Relaxed structures: Cs4BeP2

One point defect at a time was put into Cs4BeP2: Be vacancy; Cs vacancy (11-fold site); Cs vacancy (16-fold site). The perfect cell has 28 atoms. Its lattice was held, and the atoms relaxed.

Cs4BeP2 (R-3m), relaxed in mBEEF (VASP):
{"group": "R-3m", "cell": {"a": 6.173, "c": 26.716}, "sites": [["Be", "3a", 0, 0, 0], ["Cs", "6c", 0, 0, 0.2088], ["Cs", "6c", 0, 0, 0.3711], ["P", "6c", 0, 0, 0.0743]]}

A neutral Be vacancy in Cs4BeP2 (R-3m), 28-atom cell, relaxed in r2SCAN (our DFT code):
{"group": "R-3m", "cell": {"a": 12.215, "c": 26.556}, "sites": [["Be", "9e", 0, 0.5, 0], ["Cs", "6c", 0, 0, 0.2037], ["Cs", "6c", 0, 0, 0.3674], ["Cs", "18h", 0.0022, 0.5011, 0.2108], ["Cs", "18h", 0.005, 0.5025, 0.6365], ["P", "6c", 0, 0, 0.0435], ["P", "18h", 0.0033, 0.5017, 0.9249]]}

A neutral Be vacancy in Cs4BeP2 (R-3m), 28-atom cell, relaxed in PBEsol (our DFT code):
{"group": "R-3m", "cell": {"a": 11.953, "c": 26.189}, "sites": [["Be", "9e", 0, 0.5, 0], ["Cs", "6c", 0, 0, 0.2061], ["Cs", "6c", 0, 0, 0.3696], ["Cs", "18h", 0.0007, 0.5004, 0.2111], ["Cs", "18h", 0.0045, 0.5023, 0.6365], ["P", "6c", 0, 0, 0.0437], ["P", "18h", 0.0032, 0.5016, 0.9238]]}

A neutral Be vacancy in Cs4BeP2 (R-3m), 28-atom cell, relaxed in mBEEF (VASP):
{"group": "R-3m", "cell": {"a": 12.346, "c": 26.716}, "sites": [["Be", "9e", 0, 0.5, 0], ["Cs", "6c", 0, 0, 0.2049], ["Cs", "6c", 0, 0, 0.3684], ["Cs", "18h", 0.0027, 0.5013, 0.2104], ["Cs", "18h", 0.0055, 0.5027, 0.6346], ["P", "6c", 0, 0, 0.0434], ["P", "18h", 0.0027, 0.5013, 0.9255]]}

A neutral Cs vacancy (11-fold site) in Cs4BeP2 (R-3m), 28-atom cell, spin-polarized, relaxed in r2SCAN (our DFT code):
{"group": "R3m", "cell": {"a": 12.215, "c": 26.556}, "sites": [["Be", "3a", 0, 0, 0.0062], ["Be", "9b", 0.0041, 0.5021, 0.9962], ["Cs", "3a", 0, 0, 0.2116], ["Cs", "3a", 0, 0, 0.367], ["Cs", "3a", 0, 0, 0.6246], ["Cs", "9b", 0.0026, 0.5013, 0.6326], ["Cs", "9b", 0.0158, 0.5079, 0.38], ["Cs", "9b", 0.1686, 0.3372, 0.1235], ["Cs", "9b", 0.1784, 0.3569, 0.5376], ["P", "3a", 0, 0, 0.0809], ["P", "3a", 0, 0, 0.9317], ["P", "9b", 0.0149, 0.5075, 0.0707], ["P", "9b", 0.1672, 0.3345, 0.255]]}

A neutral Cs vacancy (11-fold site) in Cs4BeP2 (R-3m), 28-atom cell, spin-polarized, relaxed in PBEsol (our DFT code) (doubtful):
{"group": "R3m", "cell": {"a": 11.953, "c": 26.189}, "sites": [["Be", "3a", 0, 0, 0.0059], ["Be", "9b", 0.0041, 0.502, 0.9965], ["Cs", "3a", 0, 0, 0.2114], ["Cs", "3a", 0, 0, 0.3663], ["Cs", "3a", 0, 0, 0.6237], ["Cs", "9b", 0.0027, 0.5013, 0.6319], ["Cs", "9b", 0.016, 0.508, 0.3807], ["Cs", "9b", 0.169, 0.3379, 0.1233], ["Cs", "9b", 0.1778, 0.3557, 0.5379], ["P", "3a", 0, 0, 0.0817], ["P", "3a", 0, 0, 0.9303], ["P", "9b", 0.0142, 0.5071, 0.0721], ["P", "9b", 0.1671, 0.3343, 0.2541]]}

A neutral Cs vacancy (11-fold site) in Cs4BeP2 (R-3m), 28-atom cell, spin-polarized, relaxed in mBEEF (VASP):
{"group": "R3m", "cell": {"a": 12.346, "c": 26.716}, "sites": [["Be", "3a", 0, 0, 0.0062], ["Be", "9b", 0.0046, 0.5023, 0.9964], ["Cs", "3a", 0, 0, 0.2113], ["Cs", "3a", 0, 0, 0.369], ["Cs", "3a", 0, 0, 0.6213], ["Cs", "9b", 0.0031, 0.5016, 0.6321], ["Cs", "9b", 0.0189, 0.5095, 0.3808], ["Cs", "9b", 0.1682, 0.3364, 0.124], ["Cs", "9b", 0.1801, 0.3603, 0.537], ["P", "3a", 0, 0, 0.0803], ["P", "3a", 0, 0, 0.9323], ["P", "9b", 0.0151, 0.5075, 0.0702], ["P", "9b", 0.1671, 0.3341, 0.2557]]}

A neutral Cs vacancy (16-fold site) in Cs4BeP2 (R-3m), 28-atom cell, spin-polarized, relaxed in r2SCAN (our DFT code):
{"group": "R3m", "cell": {"a": 12.215, "c": 26.556}, "sites": [["Be", "3a", 0, 0, 0.4985], ["Be", "9b", 0.0044, 0.5022, 0.5021], ["Cs", "3a", 0, 0, 0.2909], ["Cs", "3a", 0, 0, 0.7087], ["Cs", "3a", 0, 0, 0.8682], ["Cs", "9b", 0.0044, 0.5022, 0.1287], ["Cs", "9b", 0.0067, 0.5033, 0.2903], ["Cs", "9b", 0.0209, 0.5105, 0.8648], ["Cs", "9b", 0.0267, 0.5134, 0.7121], ["P", "3a", 0, 0, 0.4235], ["P", "3a", 0, 0, 0.5731], ["P", "9b", 0.0066, 0.5033, 0.5772], ["P", "9b", 0.0113, 0.5057, 0.4273]]}

A neutral Cs vacancy (16-fold site) in Cs4BeP2 (R-3m), 28-atom cell, spin-polarized, relaxed in PBEsol (our DFT code):
{"group": "R3m", "cell": {"a": 11.953, "c": 26.189}, "sites": [["Be", "3a", 0, 0, 0.4987], ["Be", "9b", 0.0042, 0.5021, 0.5019], ["Cs", "3a", 0, 0, 0.291], ["Cs", "3a", 0, 0, 0.7089], ["Cs", "3a", 0, 0, 0.869], ["Cs", "9b", 0.004, 0.502, 0.1277], ["Cs", "9b", 0.0067, 0.5033, 0.2901], ["Cs", "9b", 0.0198, 0.5099, 0.8655], ["Cs", "9b", 0.0265, 0.5133, 0.7123], ["P", "3a", 0, 0, 0.4227], ["P", "3a", 0, 0, 0.5744], ["P", "9b", 0.006, 0.503, 0.5782], ["P", "9b", 0.0112, 0.5056, 0.4261]]}

A neutral Cs vacancy (16-fold site) in Cs4BeP2 (R-3m), 28-atom cell, spin-polarized, relaxed in mBEEF (VASP) (doubtful):
{"group": "R3m", "cell": {"a": 12.346, "c": 26.716}, "sites": [["Be", "3a", 0, 0, 0.4991], ["Be", "9b", 0.0053, 0.5027, 0.5021], ["Cs", "3a", 0, 0, 0.2925], ["Cs", "3a", 0, 0, 0.7092], ["Cs", "3a", 0, 0, 0.8699], ["Cs", "9b", 0.0054, 0.5027, 0.1271], ["Cs", "9b", 0.0089, 0.5044, 0.2897], ["Cs", "9b", 0.023, 0.5115, 0.8652], ["Cs", "9b", 0.0308, 0.5154, 0.712], ["P", "3a", 0, 0, 0.4247], ["P", "3a", 0, 0, 0.573], ["P", "9b", 0.0062, 0.5031, 0.5765], ["P", "9b", 0.0118, 0.5059, 0.428]]}
